Relaxed structures from a DFT study of one Ar atom in hydrogenated amorphous silicon carbonitride (SiCN:H) with 21% H (modelled as Si46N32C26H28)

They can include metastable forms, forms that only their symmetry keeps from distorting, and reference structures, such as a clean host or a free molecule. Many lattices were held, and may come from another functional. Learned potentials proposed many of the starting structures, and made any amorphous part.

A cell of the film (26 C, 28 H, 32 N and 46 Si atoms), relaxed in r2SCAN+rVV10:
132
Lattice="11.1336 0.1343 0.0898 0.134 11.1444 -0.0813 0.0886 -0.0813 11.3627" pbc="T T T"
H 3.142 3.096 0.057
C 9.517 6.224 0.148
H 4.322 6.589 0.224
H 1.13 1.54 0.294
H 10.235 5.43 0.384
Si 7.753 5.876 0.418
H 8.558 1.407 0.518
C 10.945 10.071 0.486
C 4.791 10.613 0.476
Si 1.548 10.288 0.615
N 6.975 7.393 0.844
C 1.625 0.914 1.046
Si 3.486 1.032 1.002
Si 6.242 3.468 1.023
C 9.683 7.508 1.014
C 8.224 10.195 1.036
Si 6.655 11.137 1.12
Si 4.093 8.833 1.261
N 7.591 4.501 1.488
N 6.411 1.802 1.56
Si 8.009 8.491 1.635
Si 9.832 10.546 1.835
H 4.961 5.325 1.866
H 1.053 6.232 1.953
C 2.45 9.396 2.005
H 3.958 3.923 2.164
C 4.997 4.274 2.204
N 10.245 0.923 2.584
Si 10.113 7.216 2.688
N 4.812 8.208 2.75
N 6.305 10.836 2.723
Si 0.905 1.218 2.756
C 3.761 1.259 2.815
N 0.501 6.319 2.805
Si 5.546 1.226 2.999
Si 8.413 4.586 3.087
N 10.454 9.069 3.131
N 1.652 2.965 3.23
N 9.874 3.716 3.193
Si 3.235 10.683 3.327
N 8.826 6.247 3.399
Si 1.121 9.244 3.398
Si 5.865 9.43 3.468
C 7.541 8.637 3.628
Si 9.667 2.036 3.711
C 1.469 10.966 3.89
Si 5.529 4.529 4.044
Si 3.089 2.469 4.13
Si 0.307 3.727 4.097
N 3.02 6.127 4.082
H 10.069 9.291 4.061
H 8.145 9.441 4.063
Si 4.326 7.263 4.18
Si 1.367 6.522 4.262
Si 7.597 6.981 4.43
C 5.841 6.308 4.493
C 4.521 10.176 4.53
N 5.75 1.529 4.64
C 7.247 3.946 4.564
N 11.029 2.309 4.77
N 1.275 8.182 4.766
N 8.657 1.425 5.02
C 4.212 3.767 5.209
Si 7.142 2.196 5.308
C 0.932 5.108 5.436
Si 4.518 0.626 5.506
N 2.902 1.39 5.516
Si 2.908 5.031 5.475
H 5.789 6.152 5.586
Si 1.47 0.345 5.712
H 10.054 4.372 6.038
N 8.2 6.459 6.011
C 3.901 7.927 6.035
Si 9.997 1.999 6.08
H 6.417 8.887 6.113
Si 4.996 9.374 6.115
Si 7.792 4.753 6.246
Si 2.133 8.503 6.284
C 9.374 3.721 6.602
N 11.172 0.896 6.731
H 4.204 7.113 6.699
N 2.241 10.189 6.654
H 3.156 5.594 6.823
H 7.848 7.005 6.802
H 10.137 9.371 6.929
N 6.482 2.161 6.95
Si 5.286 3.455 7.022
C 5.023 11.008 7.035
Si 0.557 5.81 7.406
N 6.455 4.696 7.475
H 8.819 11.191 7.489
C 1.066 7.671 7.628
Si 6.307 0.731 7.949
Si 3.341 10.852 7.877
H 2.437 2.044 8.057
H 1.586 4.988 8.106
Si 10.807 9.082 8.231
Si 0.358 0.845 8.317
C 8.03 0.238 8.435
Si 9.778 3.861 8.354
N 4.378 3.149 8.465
N 10.272 5.526 8.538
H 1.727 7.568 8.511
C 2.162 1.133 8.593
H 3.56 3.746 8.59
N 10.445 2.305 8.818
N 3.932 9.788 9.095
N 11.123 10.646 9.061
N 8.334 3.513 9.219
Si 6.921 4.487 9.262
Si 8.814 1.848 9.404
C 9.619 8.336 9.483
N 5.625 0.872 9.583
Si 9.263 6.523 9.636
Si 8.337 9.836 9.649
H 2.367 1.317 9.651
H 3.225 9.388 9.708
C 7.352 6.121 9.93
N 6.671 9.242 9.937
Si 4.96 2.423 9.967
Si 5.277 10.384 10.05
H 3.773 7.612 10.369
Si 10.116 10.874 10.541
N 6.056 3.598 10.601
Si 6.35 7.624 10.631
H 0.817 7.493 10.724
H 2.287 9.78 10.739
C 9.375 1.431 11.084
Si 10.675 8.347 11.143
N 3.815 2.207 11.207
C 4.513 7.523 11.171
H 10.086 2.215 11.359

A cell of the film with one added Ar (1 Ar, 26 C, 28 H, 32 N and 46 Si atoms), relaxed in r2SCAN+rVV10:
133
Lattice="11.1336 0.1343 0.0898 0.134 11.1444 -0.0813 0.0886 -0.0813 11.3627" pbc="T T T"
H 3.177 3.076 0.073
C 9.528 6.24 0.206
H 4.342 6.587 0.228
H 1.175 1.545 0.267
H 8.783 1.621 0.351
H 10.234 5.444 0.464
Si 7.764 5.882 0.465
C 10.941 10.122 0.517
C 4.808 10.611 0.483
Si 1.559 10.291 0.611
N 6.995 7.417 0.855
C 1.649 0.918 1.03
Si 3.514 1.022 1.01
Si 6.252 3.475 1.031
C 8.25 10.247 1.043
C 9.689 7.534 1.052
Si 6.673 11.166 1.127
Si 4.108 8.831 1.249
N 7.607 4.496 1.522
N 6.426 1.815 1.564
Si 8.03 8.529 1.636
H 4.932 5.321 1.854
Si 9.844 10.608 1.886
H 1.037 6.242 1.97
C 2.465 9.39 1.986
H 3.947 3.899 2.127
C 4.978 4.268 2.183
N 10.263 0.976 2.701
Si 0.93 1.224 2.716
Si 10.106 7.233 2.729
N 4.818 8.213 2.738
N 6.314 10.852 2.725
C 3.781 1.274 2.82
N 0.494 6.339 2.825
Si 5.571 1.245 3.02
Si 8.429 4.56 3.149
N 10.458 9.092 3.16
N 1.589 2.914 3.288
N 9.885 3.688 3.348
Si 3.26 10.683 3.309
N 8.83 6.241 3.431
Si 1.135 9.246 3.391
Si 5.872 9.438 3.455
C 7.544 8.646 3.605
C 1.5 10.973 3.844
Si 9.745 2.025 3.954
Si 5.505 4.513 4.023
N 3.014 6.124 4.072
H 10.098 9.326 4.099
H 8.143 9.435 4.074
Si 3.069 2.448 4.151
Si 0.305 3.727 4.227
Si 4.321 7.261 4.158
Si 1.367 6.534 4.272
C 5.823 6.296 4.448
Si 7.57 6.995 4.407
C 4.535 10.173 4.521
C 7.208 3.953 4.577
N 5.781 1.527 4.667
N 1.293 8.194 4.769
N 11.058 2.402 5.08
N 8.685 1.423 5.203
C 4.188 3.756 5.204
Si 7.165 2.214 5.368
Si 4.529 0.62 5.504
N 2.906 1.36 5.522
Si 2.914 5.044 5.478
C 0.945 5.14 5.469
H 5.76 6.147 5.54
Si 1.47 0.287 5.675
H 9.866 4.537 5.918
N 8.092 6.546 6.028
C 3.919 7.906 6.024
H 6.422 8.898 6.098
Si 4.996 9.367 6.104
Si 7.694 4.836 6.254
Si 2.154 8.483 6.289
Si 10.008 2.013 6.376
C 9.249 3.882 6.538
N 11.127 0.587 6.628
N 2.301 10.157 6.635
H 4.246 7.092 6.676
H 3.19 5.594 6.827
H 7.66 7.103 6.77
N 6.457 2.174 6.995
Si 5.246 3.453 7.042
H 10.065 9.239 6.953
C 5.021 10.996 7.033
Si 0.591 5.791 7.414
H 8.762 11.112 7.438
N 6.377 4.725 7.504
C 1.081 7.646 7.636
Si 6.283 0.714 7.944
Si 3.349 10.841 7.869
H 2.366 2.025 8.028
H 1.615 4.96 8.105
Si 0.358 0.655 8.173
Si 9.675 3.96 8.244
Si 10.785 8.998 8.232
N 10.278 2.186 8.279
C 7.997 0.181 8.397
N 4.339 3.12 8.481
H 1.738 7.564 8.526
C 2.105 1.111 8.564
H 3.526 3.719 8.627
N 10.317 5.524 8.598
N 3.937 9.796 9.106
N 11.138 10.553 9.052
Si 8.776 1.803 9.227
N 8.319 3.491 9.175
Si 6.905 4.487 9.272
C 9.62 8.321 9.533
N 5.641 0.862 9.588
H 2.268 1.299 9.63
Si 9.281 6.513 9.695
H 3.231 9.393 9.716
Si 8.34 9.83 9.657
N 6.682 9.235 9.947
Si 4.964 2.409 9.969
C 7.376 6.1 9.963
Si 5.288 10.38 10.059
H 3.798 7.596 10.357
Si 10.149 10.872 10.514
N 6.059 3.591 10.601
Si 6.369 7.618 10.642
H 2.261 9.78 10.718
H 0.834 7.571 10.761
C 9.552 1.495 10.858
H 10.316 2.269 11
Ar 1.908 4.943 11.038
N 3.829 2.181 11.205
C 4.533 7.516 11.165
Si 10.676 8.382 11.188

A cell of the film with one added Ar (1 Ar, 26 C, 28 H, 32 N and 46 Si atoms), relaxed in r2SCAN+rVV10:
133
Lattice="11.1336 0.1343 0.0898 0.134 11.1444 -0.0813 0.0886 -0.0813 11.3627" pbc="T T T"
H 3.204 3.092 0.074
C 9.527 6.235 0.134
H 4.348 6.595 0.209
H 1.159 1.548 0.271
H 10.231 5.433 0.378
Si 7.763 5.887 0.402
H 8.568 1.421 0.502
C 10.957 10.084 0.472
C 4.81 10.613 0.462
Si 1.562 10.293 0.597
N 6.989 7.406 0.828
C 1.647 0.918 1.025
Si 3.51 1.024 0.988
Si 6.256 3.474 1.007
C 9.7 7.516 0.997
C 8.241 10.205 1.024
Si 6.672 11.144 1.107
Si 4.109 8.837 1.246
N 6.43 1.809 1.548
N 7.604 4.511 1.473
Si 8.025 8.501 1.621
H 4.972 5.331 1.85
Si 9.848 10.557 1.823
H 1.07 6.254 1.937
C 2.465 9.402 1.989
H 3.971 3.928 2.149
C 5.01 4.28 2.188
N 10.264 0.935 2.568
Si 0.925 1.225 2.731
Si 10.128 7.225 2.672
N 4.827 8.214 2.736
N 6.321 10.843 2.71
C 3.778 1.263 2.8
N 0.515 6.327 2.789
Si 5.563 1.233 2.985
Si 8.428 4.594 3.07
N 10.469 9.079 3.116
N 1.666 2.971 3.209
N 9.889 3.724 3.175
Si 3.251 10.689 3.313
N 8.84 6.256 3.383
Si 1.136 9.253 3.382
Si 5.88 9.437 3.454
C 7.555 8.645 3.614
Si 9.687 2.046 3.697
C 1.484 10.976 3.873
Si 5.544 4.536 4.028
H 10.085 9.299 4.047
Si 3.103 2.475 4.111
Si 0.323 3.737 4.078
N 3.035 6.135 4.064
H 8.159 9.448 4.05
Si 1.382 6.533 4.244
Si 4.341 7.27 4.166
Si 7.612 6.988 4.415
C 7.262 3.954 4.549
C 5.855 6.315 4.478
C 4.536 10.182 4.516
N 5.766 1.536 4.626
N 11.045 2.324 4.76
N 1.29 8.192 4.75
N 8.675 1.434 5.005
C 4.225 3.774 5.191
Si 7.158 2.204 5.292
C 0.945 5.119 5.415
Si 4.532 0.634 5.49
N 2.917 1.398 5.499
Si 2.922 5.04 5.457
H 5.804 6.158 5.571
Si 1.483 0.355 5.696
H 10.067 4.381 6.021
N 8.213 6.467 5.997
C 3.914 7.935 6.021
Si 10.013 2.011 6.068
H 6.431 8.894 6.1
Si 5.011 9.382 6.101
Si 7.805 4.762 6.232
Si 2.147 8.513 6.268
C 9.388 3.731 6.589
N 2.255 10.199 6.638
N 11.187 0.906 6.718
H 4.217 7.122 6.686
H 3.171 5.601 6.805
H 7.863 7.014 6.786
N 6.498 2.169 6.935
H 10.152 9.381 6.914
Si 5.3 3.461 7.007
C 5.037 11.016 7.02
Si 0.567 5.82 7.381
H 8.704 0.057 7.549
N 6.467 4.704 7.461
C 1.079 7.679 7.611
Si 6.323 0.737 7.93
Si 3.356 10.86 7.862
H 2.447 2.05 8.035
H 1.597 4.99 8.066
Si 10.821 9.091 8.217
Si 0.373 0.854 8.304
Si 9.795 3.871 8.34
C 8.048 0.247 8.414
N 4.395 3.151 8.451
N 10.29 5.537 8.524
H 1.74 7.573 8.494
C 2.177 1.143 8.579
H 3.567 3.733 8.578
N 10.461 2.317 8.805
N 11.134 10.656 9.048
N 3.946 9.796 9.081
N 8.35 3.524 9.204
Si 6.936 4.497 9.246
Si 8.829 1.859 9.388
C 9.63 8.346 9.466
N 5.648 0.874 9.566
H 2.385 1.334 9.636
Si 9.277 6.532 9.621
Si 8.351 9.846 9.627
H 3.238 9.4 9.696
C 7.365 6.131 9.914
N 6.687 9.25 9.917
Si 4.983 2.422 9.952
Si 5.294 10.39 10.034
H 3.787 7.612 10.356
Si 10.125 10.885 10.529
N 6.072 3.605 10.584
Si 6.365 7.633 10.614
H 0.83 7.535 10.693
H 2.296 9.775 10.722
Ar 1.908 4.913 11.015
C 9.386 1.443 11.069
Si 10.683 8.364 11.126
N 3.852 2.196 11.199
C 4.53 7.529 11.156
H 10.099 2.225 11.344

A cell of the film with one added Ar (1 Ar, 26 C, 28 H, 32 N and 46 Si atoms), relaxed in r2SCAN+rVV10:
133
Lattice="11.1336 0.1343 0.0898 0.134 11.1444 -0.0813 0.0886 -0.0813 11.3627" pbc="T T T"
H 3.16 3.082 0.095
H 1.158 1.44 0.216
C 9.402 6.294 0.176
H 4.3 6.58 0.199
H 10.154 5.515 0.35
Si 7.658 5.892 0.44
C 10.925 10.038 0.434
C 4.802 10.595 0.445
H 8.474 1.466 0.517
Si 1.556 10.155 0.56
N 6.905 7.428 0.83
C 1.653 0.774 0.932
Si 3.502 0.982 0.964
Si 6.227 3.462 1.004
C 9.57 7.565 1.015
C 8.222 10.205 1.009
Si 6.652 11.143 1.095
Si 4.099 8.816 1.251
N 6.41 1.8 1.536
N 7.56 4.509 1.48
Si 7.944 8.519 1.629
H 4.937 5.316 1.836
H 0.886 6.06 1.811
Si 9.831 10.509 1.834
C 2.46 9.356 1.994
H 3.956 3.91 2.163
C 4.993 4.268 2.177
N 10.261 0.871 2.553
Si 0.929 1.094 2.641
N 0.601 6.695 2.554
Si 10.102 7.298 2.669
N 4.855 8.234 2.719
N 6.343 10.839 2.705
C 3.781 1.198 2.773
Si 5.559 1.217 2.982
N 1.627 2.754 3.019
N 9.871 3.646 3.063
Si 8.444 4.568 3.06
N 10.43 9.114 3.129
Si 3.237 10.644 3.307
N 8.869 6.239 3.378
Si 1.13 9.178 3.387
Si 5.882 9.445 3.456
C 7.55 8.638 3.61
Si 9.695 2.001 3.687
Si 0.367 3.637 3.88
N 3.085 6.189 3.921
C 1.468 10.914 3.864
Si 3.064 2.418 4.03
Si 5.545 4.539 4.011
Si 1.398 6.475 4.05
H 8.162 9.437 4.039
Si 4.358 7.285 4.143
H 10.055 9.367 4.053
Si 7.623 6.977 4.403
C 5.866 6.32 4.46
C 4.535 10.167 4.515
N 5.765 1.521 4.621
C 7.277 3.962 4.552
N 11.049 2.303 4.722
N 1.25 8.105 4.75
C 1.012 4.944 4.875
N 8.69 1.484 5.048
C 4.209 3.775 5.12
Si 2.838 5.007 5.241
Si 7.148 2.214 5.29
Si 4.511 0.628 5.478
N 2.896 1.388 5.466
H 5.809 6.156 5.551
Si 1.455 0.358 5.676
N 8.194 6.511 6.004
C 3.879 7.909 6.035
Si 10.054 2.116 6.066
H 10.228 4.506 6.08
H 6.397 8.874 6.122
Si 4.976 9.359 6.105
Si 7.848 4.792 6.226
Si 2.095 8.466 6.258
C 9.492 3.87 6.625
H 2.965 5.617 6.595
N 2.216 10.171 6.604
N 0.076 0.858 6.657
H 4.187 7.08 6.679
H 7.739 7.04 6.753
N 6.467 2.176 6.928
H 10.139 9.418 6.895
Si 5.284 3.48 6.976
C 4.998 11.01 7.015
N 6.472 4.71 7.439
H 8.659 0.108 7.538
Ar 1.519 3.677 7.514
Si 3.32 10.794 7.848
Si 6.278 0.75 7.92
C 1.118 7.918 7.877
Si 10.753 9.222 8.235
Si 0.358 0.906 8.337
C 8.008 0.284 8.409
Si 9.84 3.939 8.404
N 4.396 3.191 8.455
H 2.639 1.939 8.576
H 1.885 8.267 8.602
C 2.162 0.981 8.744
H 3.749 3.954 8.659
Si 0.668 6.384 8.831
N 10.448 2.359 8.863
N 10.344 5.582 8.862
N 3.935 9.738 9.069
N 11.02 10.744 9.069
N 8.347 3.575 9.199
Si 6.897 4.487 9.226
H 1.835 5.604 9.302
Si 8.806 1.904 9.393
C 9.506 8.381 9.422
N 5.596 0.875 9.553
Si 8.273 9.884 9.596
Si 9.102 6.569 9.696
H 3.222 9.441 9.736
H 2.249 0.793 9.816
C 7.26 6.129 9.928
N 6.642 9.252 9.897
Si 4.954 2.424 9.955
Si 5.258 10.385 10.014
H 0.498 7.219 10.353
H 3.723 7.611 10.358
N 6.06 3.589 10.579
Si 6.291 7.645 10.609
Si 10.037 10.918 10.558
H 2.225 9.461 10.715
C 9.308 1.468 11.097
C 4.472 7.516 11.149
Si 10.42 8.411 11.099
N 3.825 2.198 11.208
H 10.036 2.23 11.387

A cell of the film with one added Ar (1 Ar, 26 C, 28 H, 32 N and 46 Si atoms), relaxed in r2SCAN+rVV10:
133
Lattice="11.1336 0.1343 0.0898 0.134 11.1444 -0.0813 0.0886 -0.0813 11.3627" pbc="T T T"
H 9.886 2.442 0.075
H 3.185 3.028 0.099
H 4.295 6.564 0.112
H 1.206 1.364 0.176
C 9.469 6.294 0.245
H 10.244 5.542 0.432
H 8.467 1.461 0.497
Si 7.722 5.837 0.451
C 4.839 10.548 0.46
Si 1.525 10.064 0.576
C 10.874 10.112 0.556
C 1.681 0.7 0.91
N 6.885 7.329 0.878
Si 3.528 0.925 0.96
Si 6.279 3.403 1.001
C 9.548 7.554 1.097
C 8.262 9.981 1.066
Si 6.679 11.048 1.071
Si 4.116 8.775 1.25
N 6.463 1.721 1.51
N 7.604 4.457 1.505
H 4.951 5.218 1.818
H 0.897 6.157 1.839
Si 7.865 8.337 1.831
C 2.477 9.308 2
Si 9.869 10.501 1.997
H 3.984 3.795 2.115
C 5.013 4.17 2.156
N 10.255 0.891 2.619
Si 0.951 1.06 2.624
N 0.586 6.676 2.657
Si 10.09 7.292 2.738
N 4.86 8.215 2.732
N 6.44 10.777 2.706
C 3.822 1.147 2.763
Si 5.609 1.153 2.967
N 1.641 2.707 3.031
N 9.909 3.647 3.135
Si 8.461 4.539 3.11
N 10.434 9.115 3.23
Si 3.249 10.611 3.313
Si 1.178 9.129 3.412
N 8.864 6.21 3.49
Si 5.87 9.425 3.487
C 7.487 8.566 3.732
Si 9.729 2.015 3.76
Si 0.414 3.608 3.938
C 1.479 10.884 3.859
Si 3.092 2.369 4.025
Si 5.537 4.452 3.987
N 3.105 6.117 3.952
Si 1.442 6.433 4.117
Si 4.352 7.241 4.148
H 8.152 9.331 4.141
H 10.113 9.363 4.176
C 5.816 6.227 4.406
Si 7.54 6.89 4.463
C 4.544 10.145 4.53
N 5.8 1.456 4.612
C 7.268 3.904 4.558
N 11.088 2.288 4.793
N 1.391 8.097 4.771
C 1.057 4.891 4.968
N 8.715 1.461 5.086
C 4.223 3.693 5.11
Si 7.162 2.172 5.295
Si 2.874 4.93 5.294
Si 4.531 0.603 5.484
N 2.908 1.348 5.452
H 5.727 6.038 5.489
Si 1.446 0.342 5.677
H 10.181 4.485 6.049
Si 10.064 2.105 6.119
N 7.891 6.427 6.097
C 3.936 7.882 6.063
Si 5.011 9.346 6.128
Ar 10.305 7.292 6.18
H 6.44 8.896 6.151
Si 7.774 4.712 6.274
Si 2.161 8.467 6.326
C 9.466 3.862 6.63
H 3.079 5.507 6.65
N 2.246 10.187 6.632
H 4.243 7.057 6.714
N 11.188 0.935 6.773
H 7.297 6.875 6.793
N 6.484 2.148 6.927
Si 5.263 3.425 7.002
C 5.034 10.998 7.03
H 10.345 9.594 7.155
H 8.727 0.122 7.528
N 6.429 4.644 7.499
Si 3.337 10.881 7.843
Si 6.317 0.74 7.932
H 2.459 2.07 7.894
C 1.255 7.876 7.975
H 1.716 5.05 8.217
Si 0.41 0.962 8.339
C 8.08 0.31 8.4
Si 9.863 3.995 8.396
C 2.213 1.212 8.522
N 4.377 3.119 8.461
Si 10.937 9.224 8.456
H 3.517 3.654 8.57
Si 0.859 6.149 8.725
H 2.057 8.155 8.688
N 10.503 2.412 8.858
N 10.36 5.596 8.854
N 3.872 9.886 9.143
N 8.375 3.592 9.19
N 11.196 10.818 9.216
Si 6.923 4.494 9.25
Si 8.854 1.951 9.385
C 9.532 8.422 9.523
Si 8.314 9.929 9.526
N 5.672 0.864 9.579
H 2.482 1.46 9.551
Si 9.222 6.585 9.766
H 3.146 9.616 9.809
C 7.343 6.127 9.95
N 6.685 9.263 9.898
Si 4.979 2.406 9.957
Si 5.283 10.392 10.028
H 1.217 6.364 10.166
H 3.78 7.679 10.319
N 6.091 3.568 10.582
Si 6.341 7.619 10.629
Si 10.194 11.07 10.608
H 2.112 9.276 10.738
C 9.322 1.547 11.106
C 4.506 7.518 11.12
N 3.851 2.146 11.205
Si 9.692 8.888 11.363

A cell of the film (26 C, 28 H, 32 N and 46 Si atoms), relaxed in r2SCAN+rVV10:
132
Lattice="11.1336 0.1343 0.0898 0.134 11.1444 -0.0813 0.0886 -0.0813 11.3627" pbc="T T T"
H 3.142 3.09 0.052
C 9.534 6.238 0.205
H 4.329 6.588 0.225
H 1.165 1.543 0.268
H 8.787 1.616 0.351
H 10.255 5.451 0.454
Si 7.77 5.879 0.465
C 10.943 10.116 0.515
C 4.804 10.617 0.48
Si 1.56 10.291 0.611
N 6.997 7.412 0.856
C 1.645 0.92 1.03
Si 3.508 1.034 1.007
Si 6.254 3.476 1.03
C 8.249 10.245 1.041
C 9.688 7.533 1.053
Si 6.672 11.166 1.125
Si 4.106 8.833 1.249
N 7.611 4.494 1.522
N 6.424 1.815 1.561
Si 8.03 8.526 1.634
H 4.939 5.323 1.855
Si 9.844 10.605 1.884
H 1.034 6.219 1.97
C 2.465 9.391 1.987
H 3.951 3.902 2.126
C 4.982 4.27 2.183
N 10.262 0.974 2.7
Si 0.929 1.224 2.718
Si 10.107 7.232 2.729
N 4.818 8.214 2.736
N 6.314 10.853 2.723
C 3.78 1.277 2.819
N 0.495 6.34 2.826
Si 5.57 1.246 3.018
Si 8.43 4.559 3.15
N 10.458 9.091 3.16
N 1.588 2.915 3.29
Si 3.26 10.685 3.308
N 9.886 3.687 3.351
N 8.831 6.241 3.432
Si 1.136 9.245 3.391
Si 5.872 9.439 3.453
C 7.545 8.646 3.603
C 1.5 10.972 3.843
Si 9.744 2.023 3.954
Si 5.506 4.514 4.023
N 3.015 6.124 4.074
H 10.099 9.326 4.098
H 8.144 9.435 4.072
Si 3.069 2.45 4.152
Si 0.306 3.726 4.231
Si 4.321 7.262 4.157
Si 1.368 6.532 4.273
C 5.824 6.297 4.448
Si 7.571 6.995 4.407
C 4.536 10.175 4.519
C 7.209 3.953 4.578
N 5.782 1.527 4.666
N 1.292 8.193 4.769
N 11.058 2.399 5.081
N 8.685 1.422 5.204
C 4.19 3.757 5.204
Si 7.164 2.214 5.368
Si 4.53 0.621 5.503
N 2.906 1.36 5.522
Si 2.916 5.044 5.481
C 0.949 5.138 5.474
H 5.761 6.149 5.54
Si 1.47 0.287 5.674
H 9.867 4.537 5.919
N 8.092 6.547 6.028
C 3.919 7.907 6.023
H 6.422 8.9 6.096
Si 4.996 9.368 6.102
Si 7.695 4.837 6.255
Si 2.154 8.483 6.288
Si 10.008 2.01 6.376
C 9.249 3.881 6.538
N 11.126 0.584 6.627
N 2.302 10.157 6.633
H 4.247 7.093 6.675
H 3.192 5.594 6.829
H 7.66 7.103 6.77
N 6.456 2.175 6.995
Si 5.247 3.455 7.041
H 10.06 9.237 6.954
C 5.022 10.997 7.033
Si 0.596 5.792 7.423
H 8.758 11.111 7.443
N 6.38 4.725 7.504
C 1.082 7.648 7.636
Si 6.28 0.717 7.946
Si 3.35 10.84 7.867
H 2.368 2.025 8.03
H 1.621 4.971 8.129
Si 0.358 0.654 8.171
Si 9.675 3.959 8.244
Si 10.784 8.997 8.231
N 10.277 2.184 8.278
C 7.993 0.181 8.403
N 4.337 3.126 8.479
H 1.738 7.571 8.526
C 2.105 1.109 8.563
H 3.524 3.725 8.622
N 10.316 5.524 8.597
N 3.937 9.795 9.104
N 11.14 10.552 9.05
Si 8.777 1.802 9.229
N 8.321 3.49 9.177
Si 6.907 4.486 9.273
C 9.623 8.319 9.535
N 5.633 0.867 9.589
H 2.266 1.294 9.629
Si 9.283 6.512 9.694
H 3.23 9.392 9.713
Si 8.341 9.829 9.664
Si 4.957 2.415 9.969
C 7.379 6.099 9.964
N 6.68 9.235 9.951
Si 5.286 10.381 10.058
H 3.799 7.604 10.354
Si 10.154 10.869 10.511
N 6.06 3.591 10.601
Si 6.369 7.615 10.644
H 2.264 9.783 10.719
H 0.836 7.537 10.776
C 9.556 1.492 10.858
H 10.318 2.267 11.001
N 3.81 2.199 11.2
C 4.53 7.517 11.165
Si 10.682 8.373 11.19

A cell of the film (26 C, 28 H, 32 N and 46 Si atoms), relaxed in r2SCAN+rVV10:
132
Lattice="11.1336 0.1343 0.0898 0.134 11.1444 -0.0813 0.0886 -0.0813 11.3627" pbc="T T T"
H 3.174 3.062 0.11
H 1.178 1.382 0.188
C 9.422 6.262 0.17
H 4.291 6.564 0.151
H 10.167 5.474 0.333
Si 7.674 5.872 0.44
C 10.937 10.016 0.448
H 8.499 1.449 0.512
C 4.819 10.575 0.463
Si 1.57 10.113 0.584
N 6.928 7.411 0.837
C 1.671 0.739 0.927
Si 3.517 0.956 0.969
Si 6.235 3.444 1.014
C 9.61 7.519 1.027
C 8.231 10.175 1.017
Si 6.661 11.117 1.11
Si 4.11 8.782 1.273
N 6.419 1.779 1.549
N 7.57 4.49 1.486
Si 7.962 8.494 1.65
H 4.945 5.301 1.848
Si 9.841 10.483 1.841
H 0.898 5.963 1.92
C 2.47 9.319 2.02
H 3.96 3.896 2.174
C 4.998 4.253 2.192
N 10.269 0.851 2.547
Si 0.939 1.075 2.638
N 0.596 6.602 2.653
Si 10.113 7.253 2.693
N 4.849 8.191 2.75
N 6.345 10.81 2.72
C 3.785 1.177 2.779
Si 5.563 1.192 2.99
N 1.634 2.747 3.033
N 9.881 3.634 3.091
Si 8.445 4.546 3.073
N 10.441 9.074 3.139
Si 3.24 10.621 3.325
N 8.86 6.217 3.391
Si 1.138 9.143 3.414
Si 5.881 9.414 3.472
C 7.555 8.615 3.624
Si 9.7 1.977 3.681
Si 0.377 3.605 3.926
C 1.468 10.888 3.867
Si 3.074 2.401 4.037
Si 5.543 4.524 4.033
N 3.07 6.143 4.051
H 10.063 9.326 4.062
H 8.163 9.417 4.056
Si 1.384 6.427 4.165
Si 4.346 7.256 4.197
Si 7.622 6.956 4.421
C 5.864 6.302 4.494
C 4.538 10.142 4.534
N 5.768 1.502 4.627
C 7.277 3.944 4.557
N 11.055 2.254 4.721
N 1.243 8.089 4.798
N 8.687 1.46 5.032
C 1.006 4.875 5.008
C 4.226 3.747 5.157
Si 7.152 2.196 5.292
Si 2.832 4.938 5.365
Si 4.518 0.61 5.485
N 2.895 1.367 5.458
H 5.813 6.128 5.584
Si 1.439 0.354 5.672
N 8.206 6.487 6.016
Si 10.042 2.086 6.059
H 10.235 4.464 6.087
C 3.878 7.902 6.075
H 6.404 8.858 6.14
Si 4.984 9.348 6.133
Si 7.852 4.767 6.232
Si 2.103 8.48 6.294
C 9.485 3.832 6.618
N 2.219 10.19 6.624
N 11.181 0.96 6.746
H 4.164 7.062 6.718
H 2.965 5.473 6.759
H 7.754 7.012 6.769
N 6.493 2.164 6.934
H 10.174 9.431 6.931
Si 5.294 3.46 6.985
C 5.019 11.006 7.027
N 6.482 4.691 7.449
H 8.69 0.091 7.558
Si 3.324 10.873 7.84
Si 6.304 0.745 7.935
C 1.143 7.912 7.893
H 2.437 2.067 7.964
Si 0.374 0.928 8.325
Si 10.796 9.226 8.265
C 8.04 0.28 8.427
N 4.399 3.162 8.449
Si 9.847 3.936 8.388
C 2.182 1.181 8.55
H 3.569 3.744 8.56
H 1.91 8.233 8.631
N 10.327 5.581 8.816
Si 0.686 6.323 8.761
N 10.49 2.384 8.872
H 1.813 5.389 9.005
N 3.873 9.863 9.121
N 11.088 10.757 9.096
N 8.364 3.572 9.209
Si 6.909 4.482 9.232
Si 8.841 1.911 9.403
C 9.53 8.379 9.442
N 5.635 0.878 9.573
H 2.434 1.395 9.591
Si 8.296 9.886 9.626
Si 9.118 6.56 9.691
H 3.15 9.596 9.789
C 7.274 6.126 9.931
N 6.646 9.252 9.896
Si 4.961 2.422 9.955
Si 5.264 10.4 10.03
H 0.539 7.102 10.292
H 3.752 7.661 10.35
N 6.067 3.583 10.585
Si 6.308 7.642 10.616
Si 10.085 10.921 10.563
H 2.222 9.351 10.767
C 9.346 1.465 11.105
C 4.488 7.515 11.147
Si 10.432 8.391 11.116
N 3.834 2.177 11.21
H 10.063 2.229 11.412
